Relaxed crystal structures

CuGePS (R3m), relaxed in HSE06:
{"group": "R3m", "cell": {"a": 3.759, "c": 18.556}, "sites": [["Cu", "3a", 0, 0, 0], ["Ge", "3a", 0, 0, 0.4919], ["P", "3a", 0, 0, 0.8782], ["S", "3a", 0, 0, 0.3738]]}

CuSiAsS (R3m), relaxed in HSE06:
{"group": "R3m", "cell": {"a": 3.786, "c": 18.642}, "sites": [["Cu", "3a", 0, 0, 0], ["Si", "3a", 0, 0, 0.4822], ["As", "3a", 0, 0, 0.87], ["S", "3a", 0, 0, 0.3699]]}

CdGaAsS (R3m), relaxed in HSE06:
{"group": "R3m", "cell": {"a": 4.063, "c": 20.208}, "sites": [["Cd", "3a", 0, 0, 0], ["Ga", "3a", 0, 0, 0.4992], ["As", "3a", 0, 0, 0.8704], ["S", "3a", 0, 0, 0.3836]]}

CdAlAsS (R3m), relaxed in HSE06:
{"group": "R3m", "cell": {"a": 4.063, "c": 20.075}, "sites": [["Cd", "3a", 0, 0, 0], ["Al", "3a", 0, 0, 0.499], ["As", "3a", 0, 0, 0.8703], ["S", "3a", 0, 0, 0.385]]}
